Relaxed structures from a DFT study of AlMe3 adsorbed on Ru(0001), with a full layer of H in fcc hollows

They can include metastable forms and reference structures, such as a clean host or a free molecule. Learned potentials proposed many of the starting structures, and made any amorphous part.

A slab (AlC3H25Ru64), relaxed in r2SCAN+rVV10 with the first 32 atoms held:
93
Lattice="10.788 0 0 -5.394 9.3427 0 0 0 28" pbc="T T F"
Ru 0 1.557 5
Ru 2.697 1.557 5
Ru 5.394 1.557 5
Ru 8.091 1.557 5
Ru -1.349 3.893 5
Ru 1.349 3.893 5
Ru 4.045 3.893 5
Ru 6.743 3.893 5
Ru -2.697 6.229 5
Ru 0 6.229 5
Ru 2.697 6.229 5
Ru 5.394 6.229 5
Ru -4.045 8.564 5
Ru -1.349 8.564 5
Ru 1.349 8.564 5
Ru 4.045 8.564 5
Ru 1.349 0.779 7.126
Ru 4.045 0.779 7.126
Ru 6.743 0.779 7.126
Ru 9.44 0.779 7.126
Ru 0 3.114 7.126
Ru 2.697 3.114 7.126
Ru 5.394 3.114 7.126
Ru 8.091 3.114 7.126
Ru -1.349 5.45 7.126
Ru 1.349 5.45 7.126
Ru 4.045 5.45 7.126
Ru 6.743 5.45 7.126
Ru -2.697 7.786 7.126
Ru 0 7.786 7.126
Ru 2.697 7.786 7.126
Ru 5.394 7.786 7.126
Ru 0.006 1.555 9.232
Ru 2.701 1.555 9.232
Ru 5.4 1.555 9.232
Ru 8.096 1.555 9.231
Ru -1.343 3.889 9.236
Ru 1.355 3.89 9.231
Ru 4.05 3.89 9.235
Ru 6.748 3.891 9.23
Ru -2.693 6.226 9.229
Ru 0.005 6.226 9.232
Ru 2.703 6.226 9.231
Ru 5.399 6.225 9.23
Ru -4.041 8.562 9.236
Ru -1.343 8.561 9.231
Ru 1.354 8.562 9.233
Ru 4.051 8.561 9.232
Ru 1.358 0.776 11.339
Ru 4.055 0.771 11.333
Ru 6.751 0.776 11.338
Ru 9.444 0.775 11.335
Ru 0.008 3.109 11.337
Ru 2.702 3.11 11.342
Ru 5.407 3.11 11.335
Ru 8.096 3.109 11.339
Ru -1.343 5.449 11.336
Ru 1.358 5.449 11.333
Ru 4.053 5.449 11.338
Ru 6.75 5.446 11.336
Ru -2.686 7.78 11.338
Ru 0.007 7.782 11.338
Ru 2.706 7.78 11.338
Ru 5.4 7.779 11.336
H 4.065 2.331 12.347
H 0.002 4.677 12.349
H -1.343 2.33 12.372
H 1.366 2.334 12.397
H 6.753 2.329 12.379
H -2.686 4.664 12.373
H 2.712 4.668 12.37
H 5.401 4.667 12.372
H -4.034 7.005 12.373
H -1.338 7.001 12.378
H 1.358 7.003 12.373
H 4.056 7.001 12.379
H -2.683 9.33 12.369
H 0.012 9.338 12.374
H 2.708 9.336 12.373
H 5.396 9.328 12.352
H 3.89 3.439 14.633
H -4.155 9.113 14.632
H 10.442 0.551 14.703
H 4.018 1.675 14.69
H -0.611 3.888 14.661
H 0.855 4.879 14.675
Al 1.511 2.368 14.824
C 0.684 0.605 15.066
C 3.452 2.534 15.062
C 0.4 3.966 15.069
H 0.644 0.423 16.149
H 3.634 2.583 16.145
H 0.288 4.113 16.152

A slab (AlC3H25Ru64), relaxed in r2SCAN+rVV10 with the first 32 atoms held:
93
Lattice="10.788 0 0 -5.394 9.3427 0 0 0 28" pbc="T T F"
Ru 0 1.557 5
Ru 2.697 1.557 5
Ru 5.394 1.557 5
Ru 8.091 1.557 5
Ru -1.349 3.893 5
Ru 1.349 3.893 5
Ru 4.045 3.893 5
Ru 6.743 3.893 5
Ru -2.697 6.229 5
Ru 0 6.229 5
Ru 2.697 6.229 5
Ru 5.394 6.229 5
Ru -4.045 8.564 5
Ru -1.349 8.564 5
Ru 1.349 8.564 5
Ru 4.045 8.564 5
Ru 1.349 0.779 7.126
Ru 4.045 0.779 7.126
Ru 6.743 0.779 7.126
Ru 9.44 0.779 7.126
Ru 0 3.114 7.126
Ru 2.697 3.114 7.126
Ru 5.394 3.114 7.126
Ru 8.091 3.114 7.126
Ru -1.349 5.45 7.126
Ru 1.349 5.45 7.126
Ru 4.045 5.45 7.126
Ru 6.743 5.45 7.126
Ru -2.697 7.786 7.126
Ru 0 7.786 7.126
Ru 2.697 7.786 7.126
Ru 5.394 7.786 7.126
Ru 0.006 1.554 9.232
Ru 2.701 1.554 9.236
Ru 5.4 1.555 9.23
Ru 8.097 1.554 9.236
Ru -1.344 3.89 9.232
Ru 1.354 3.89 9.231
Ru 4.051 3.889 9.23
Ru 6.747 3.89 9.23
Ru -2.692 6.225 9.231
Ru 0.005 6.226 9.233
Ru 2.702 6.225 9.232
Ru 5.399 6.226 9.235
Ru -4.041 8.561 9.232
Ru -1.343 8.562 9.232
Ru 1.353 8.562 9.231
Ru 4.051 8.562 9.232
Ru 1.355 0.775 11.339
Ru 4.057 0.774 11.336
Ru 6.748 0.773 11.339
Ru 9.448 0.772 11.338
Ru 0.009 3.112 11.334
Ru 2.704 3.113 11.339
Ru 5.401 3.11 11.336
Ru 8.097 3.113 11.337
Ru -1.342 5.446 11.338
Ru 1.357 5.444 11.338
Ru 4.051 5.442 11.336
Ru 6.753 5.444 11.338
Ru -2.688 7.778 11.334
Ru 0.008 7.783 11.338
Ru 2.701 7.781 11.334
Ru 5.403 7.783 11.341
H 4.049 6.993 12.348
H -2.675 9.338 12.349
H -1.345 2.342 12.351
H 1.361 2.333 12.372
H 4.053 2.33 12.373
H 6.753 2.328 12.373
H -2.687 4.666 12.378
H 0.009 4.666 12.373
H 2.707 4.666 12.379
H 5.406 4.668 12.372
H -4.035 6.995 12.371
H -1.337 7.002 12.373
H 1.359 7 12.374
H -5.382 9.333 12.398
H 0.01 9.336 12.378
H 2.7 9.337 12.37
H 8.692 1.44 14.639
H 5.153 6.661 14.636
H 2.397 0.992 14.655
H -0.632 2.43 14.705
H 3.562 7.432 14.7
H -2.865 8.571 14.69
Al 5.415 9.257 14.826
C 1.961 0.081 15.072
C 9.693 1.51 15.071
C 4.59 7.493 15.067
H 2.141 0.118 16.155
H 9.556 1.636 16.154
H 4.548 7.312 16.15

A slab (AlC3H25Ru64), relaxed in r2SCAN+rVV10 with the first 32 atoms held:
93
Lattice="10.788 0 0 -5.394 9.3427 0 0 0 28" pbc="T T F"
Ru 0 1.557 5
Ru 2.697 1.557 5
Ru 5.394 1.557 5
Ru 8.091 1.557 5
Ru -1.349 3.893 5
Ru 1.349 3.893 5
Ru 4.045 3.893 5
Ru 6.743 3.893 5
Ru -2.697 6.229 5
Ru 0 6.229 5
Ru 2.697 6.229 5
Ru 5.394 6.229 5
Ru -4.045 8.564 5
Ru -1.349 8.564 5
Ru 1.349 8.564 5
Ru 4.045 8.564 5
Ru 1.349 0.779 7.126
Ru 4.045 0.779 7.126
Ru 6.743 0.779 7.126
Ru 9.44 0.779 7.126
Ru 0 3.114 7.126
Ru 2.697 3.114 7.126
Ru 5.394 3.114 7.126
Ru 8.091 3.114 7.126
Ru -1.349 5.45 7.126
Ru 1.349 5.45 7.126
Ru 4.045 5.45 7.126
Ru 6.743 5.45 7.126
Ru -2.697 7.786 7.126
Ru 0 7.786 7.126
Ru 2.697 7.786 7.126
Ru 5.394 7.786 7.126
Ru 0.005 1.555 9.23
Ru 2.702 1.554 9.232
Ru 5.4 1.555 9.23
Ru 8.096 1.554 9.23
Ru -1.343 3.891 9.235
Ru 1.354 3.89 9.233
Ru 4.05 3.89 9.234
Ru 6.747 3.891 9.236
Ru -2.691 6.227 9.233
Ru 0.005 6.226 9.232
Ru 2.702 6.226 9.23
Ru 5.4 6.226 9.232
Ru -4.041 8.562 9.231
Ru -1.343 8.562 9.23
Ru 1.353 8.561 9.234
Ru 4.051 8.562 9.233
Ru 1.355 0.778 11.335
Ru 4.056 0.777 11.334
Ru 6.749 0.776 11.337
Ru 9.448 0.775 11.337
Ru 0.009 3.108 11.338
Ru 2.705 3.11 11.339
Ru 5.401 3.108 11.339
Ru 8.099 3.109 11.338
Ru -1.343 5.446 11.338
Ru 1.358 5.446 11.336
Ru 4.052 5.447 11.337
Ru 6.752 5.445 11.336
Ru -2.689 7.775 11.347
Ru 0.013 7.784 11.334
Ru 2.705 7.779 11.337
Ru 5.399 7.783 11.335
H -1.338 2.332 12.375
H 1.359 2.329 12.376
H 4.055 2.329 12.376
H 6.753 2.332 12.376
H -2.683 4.646 12.369
H 0.02 4.66 12.361
H 2.707 4.665 12.375
H 5.393 4.66 12.363
H -4.027 7.026 12.372
H -1.349 7.019 12.374
H 1.356 7.001 12.374
H 4.059 7.002 12.375
H -5.385 9.336 12.373
H -2.69 9.336 12.351
H 0.013 9.336 12.374
H 2.707 9.338 12.37
H -0.943 4.689 14.678
H 6.499 4.738 14.655
H -0.043 6.212 14.668
H 5.632 6.279 14.69
H -1.683 9.128 14.652
H -3.452 9.153 14.71
Al -2.593 6.7 14.884
C -0.916 5.703 15.085
C 6.497 5.742 15.087
C -2.561 8.65 15.095
H -0.729 5.598 16.163
H 6.318 5.613 16.163
H -2.521 8.861 16.172

A slab (AlC3H25Ru64), relaxed in r2SCAN+rVV10 with the first 32 atoms held:
93
Lattice="10.788 0 0 -5.394 9.3427 0 0 0 28" pbc="T T F"
Ru 0 1.557 5
Ru 2.697 1.557 5
Ru 5.394 1.557 5
Ru 8.091 1.557 5
Ru -1.349 3.893 5
Ru 1.349 3.893 5
Ru 4.045 3.893 5
Ru 6.743 3.893 5
Ru -2.697 6.229 5
Ru 0 6.229 5
Ru 2.697 6.229 5
Ru 5.394 6.229 5
Ru -4.045 8.564 5
Ru -1.349 8.564 5
Ru 1.349 8.564 5
Ru 4.045 8.564 5
Ru 1.349 0.779 7.126
Ru 4.045 0.779 7.126
Ru 6.743 0.779 7.126
Ru 9.44 0.779 7.126
Ru 0 3.114 7.126
Ru 2.697 3.114 7.126
Ru 5.394 3.114 7.126
Ru 8.091 3.114 7.126
Ru -1.349 5.45 7.126
Ru 1.349 5.45 7.126
Ru 4.045 5.45 7.126
Ru 6.743 5.45 7.126
Ru -2.697 7.786 7.126
Ru 0 7.786 7.126
Ru 2.697 7.786 7.126
Ru 5.394 7.786 7.126
Ru 0.004 1.555 9.224
Ru 2.703 1.558 9.229
Ru 5.402 1.556 9.219
Ru 8.094 1.555 9.233
Ru -1.337 3.895 9.231
Ru 1.357 3.911 9.244
Ru 4.044 3.894 9.239
Ru 6.748 3.886 9.228
Ru -2.691 6.228 9.22
Ru 0.023 6.219 9.242
Ru 2.686 6.218 9.242
Ru 5.393 6.222 9.234
Ru -4.042 8.561 9.221
Ru -1.343 8.561 9.229
Ru 1.352 8.552 9.229
Ru 4.044 8.562 9.236
Ru 1.351 0.773 11.323
Ru 4.052 0.773 11.324
Ru 6.749 0.784 11.328
Ru 9.447 0.782 11.337
Ru -0.002 3.079 11.316
Ru 2.712 3.089 11.325
Ru 5.409 3.103 11.33
Ru 8.098 3.11 11.335
Ru 4.063 5.441 11.331
Ru 6.753 5.448 11.324
Ru -1.373 5.455 11.315
Ru -2.696 7.781 11.327
Ru -0.01 7.802 11.324
Ru 5.426 7.8 11.316
Ru 2.71 7.79 11.35
Ru 1.384 5.449 11.836
H -0.132 4.607 12.281
H 5.443 4.642 12.344
H 5.398 0.003 12.365
H 8.095 0.023 12.352
H -1.343 2.33 12.379
H 1.361 2.328 12.367
H 4.064 2.333 12.368
H 6.75 2.33 12.374
H 2.778 4.537 12.425
H 8.092 4.667 12.37
H -4.04 7.004 12.373
H -1.34 7.011 12.368
H 1.281 7.13 12.405
H 4.087 7.079 12.356
H -5.381 9.333 12.373
H -2.689 9.334 12.358
Al 2.828 6.417 13.873
C 0.97 5.178 14.04
H 0.715 4.123 14.091
H 0.102 5.787 14.284
H 4.299 4.325 14.52
H 1.379 8.499 14.535
H 5.235 5.815 14.615
C 4.244 5.384 14.782
H 3.094 8.807 14.794
H 1.665 5.263 14.903
C 2.316 8.041 14.859
H 4.042 5.453 15.859
H 2.216 7.771 15.917

A slab (AlC3H25Ru64), relaxed in rev-vdW-DF2 with the first 32 atoms held:
93
Lattice="10.8452 0 0 -5.4226 9.3922 0 0 0 28.1484" pbc="T T F"
Ru 0 1.565 5.027
Ru 2.711 1.565 5.027
Ru 5.423 1.565 5.027
Ru 8.134 1.565 5.027
Ru -1.356 3.914 5.027
Ru 1.356 3.914 5.027
Ru 4.066 3.914 5.027
Ru 6.779 3.914 5.027
Ru -2.711 6.262 5.027
Ru 0 6.262 5.027
Ru 2.711 6.262 5.027
Ru 5.423 6.262 5.027
Ru -4.066 8.609 5.027
Ru -1.356 8.609 5.027
Ru 1.356 8.609 5.027
Ru 4.066 8.609 5.027
Ru 1.356 0.783 7.164
Ru 4.066 0.783 7.164
Ru 6.779 0.783 7.164
Ru 9.49 0.783 7.164
Ru 0 3.131 7.164
Ru 2.711 3.131 7.164
Ru 5.423 3.131 7.164
Ru 8.134 3.131 7.164
Ru -1.356 5.479 7.164
Ru 1.356 5.479 7.164
Ru 4.066 5.479 7.164
Ru 6.779 5.479 7.164
Ru -2.711 7.827 7.164
Ru 0 7.827 7.164
Ru 2.711 7.827 7.164
Ru 5.423 7.827 7.164
Ru 0.005 1.562 9.28
Ru 2.715 1.562 9.284
Ru 5.428 1.563 9.279
Ru 8.139 1.562 9.283
Ru -1.351 3.911 9.28
Ru 1.361 3.911 9.28
Ru 4.072 3.91 9.278
Ru 6.783 3.911 9.279
Ru -2.706 6.258 9.28
Ru 0.005 6.259 9.281
Ru 2.716 6.258 9.28
Ru 5.427 6.259 9.283
Ru -4.062 8.607 9.28
Ru -1.35 8.607 9.281
Ru 1.36 8.607 9.28
Ru 4.072 8.607 9.28
Ru 1.362 0.779 11.396
Ru 4.076 0.779 11.396
Ru 6.783 0.778 11.396
Ru 9.498 0.777 11.398
Ru 0.007 3.13 11.393
Ru 2.718 3.13 11.397
Ru 5.429 3.127 11.396
Ru 8.139 3.13 11.394
Ru -1.35 5.475 11.397
Ru 1.363 5.474 11.397
Ru 4.072 5.473 11.394
Ru 6.787 5.474 11.397
Ru -2.704 7.822 11.394
Ru 0.007 7.824 11.397
Ru 2.715 7.823 11.393
Ru 5.43 7.824 11.396
H -1.348 2.35 12.423
H 4.073 2.343 12.441
H 6.787 2.341 12.44
H 1.366 2.351 12.436
H -2.702 4.691 12.445
H 0.008 4.69 12.442
H 2.721 4.691 12.445
H 5.433 4.694 12.441
H -4.056 7.036 12.439
H -1.347 7.04 12.441
H 1.365 7.038 12.442
H 4.07 7.031 12.422
H -2.693 9.384 12.428
H 0.01 9.387 12.445
H 2.716 9.388 12.436
H -5.419 9.387 12.462
H 8.41 1.335 14.739
H 2.095 1.379 14.769
H -1.081 2.492 14.845
H 5.3 6.823 14.762
H 3.618 7.414 14.817
H -3.002 9.02 14.861
Al 10.687 0.047 14.992
C 1.762 0.433 15.223
C 9.391 1.52 15.204
C 4.635 7.582 15.204
H 1.942 0.527 16.31
H 9.209 1.631 16.29
H 4.602 7.377 16.291

A slab (AlC3H25Ru64), relaxed in vdW-DF2 with the first 32 atoms held:
93
Lattice="11.1785 0 0 -5.5893 9.6809 0 0 0 29.0136" pbc="T T F"
Ru 0 1.613 5.181
Ru 2.795 1.613 5.181
Ru 5.589 1.613 5.181
Ru 8.384 1.613 5.181
Ru -1.398 4.034 5.181
Ru 1.398 4.034 5.181
Ru 4.191 4.034 5.181
Ru 6.987 4.034 5.181
Ru -2.795 6.455 5.181
Ru 0 6.455 5.181
Ru 2.795 6.455 5.181
Ru 5.589 6.455 5.181
Ru -4.191 8.874 5.181
Ru -1.398 8.874 5.181
Ru 1.398 8.874 5.181
Ru 4.191 8.874 5.181
Ru 1.398 0.807 7.384
Ru 4.191 0.807 7.384
Ru 6.987 0.807 7.384
Ru 9.782 0.807 7.384
Ru 0 3.227 7.384
Ru 2.795 3.227 7.384
Ru 5.589 3.227 7.384
Ru 8.384 3.227 7.384
Ru -1.398 5.647 7.384
Ru 1.398 5.647 7.384
Ru 4.191 5.647 7.384
Ru 6.987 5.647 7.384
Ru -2.795 8.068 7.384
Ru 0 8.068 7.384
Ru 2.795 8.068 7.384
Ru 5.589 8.068 7.384
Ru 0.006 1.611 9.565
Ru 2.8 1.611 9.567
Ru 5.595 1.611 9.565
Ru 8.389 1.611 9.567
Ru -1.392 4.031 9.566
Ru 1.403 4.031 9.566
Ru 4.198 4.03 9.566
Ru 6.992 4.03 9.565
Ru -2.789 6.45 9.566
Ru 0.005 6.451 9.567
Ru 2.8 6.45 9.566
Ru 5.595 6.451 9.567
Ru -4.186 8.871 9.565
Ru -1.391 8.871 9.566
Ru 1.402 8.871 9.566
Ru 4.197 8.871 9.565
Ru 1.402 0.802 11.744
Ru 4.201 0.803 11.747
Ru 6.991 0.803 11.747
Ru 9.79 0.802 11.744
Ru 0.006 3.224 11.746
Ru 2.802 3.225 11.747
Ru 5.596 3.224 11.748
Ru 8.39 3.225 11.748
Ru -1.391 5.643 11.748
Ru 1.405 5.643 11.748
Ru 4.197 5.642 11.747
Ru 6.995 5.642 11.747
Ru -2.787 8.063 11.745
Ru 0.006 8.065 11.748
Ru 2.8 8.063 11.745
Ru 5.596 8.066 11.744
H -1.392 2.42 12.763
H 1.403 2.42 12.761
H 4.197 2.416 12.77
H 6.995 2.416 12.77
H -2.788 4.837 12.773
H 0.007 4.836 12.77
H 2.802 4.837 12.773
H 5.595 4.839 12.769
H -4.183 7.255 12.761
H -1.393 7.258 12.77
H 1.405 7.258 12.77
H 4.196 7.256 12.763
H -5.581 9.676 12.785
H -2.786 9.677 12.763
H 0.006 9.677 12.773
H 2.798 9.676 12.761
H 8.628 0.267 15.347
H 2.542 0.57 15.331
H 9.421 1.85 15.331
H 1.57 2.049 15.348
H 4.875 7.169 15.331
H 6.642 7.274 15.346
Al -5.566 9.651 15.683
C 9.434 0.858 15.794
C 1.677 1.056 15.794
C 5.728 7.676 15.793
H 5.736 7.377 16.85
H 9.171 1 16.85
H 1.933 1.211 16.85
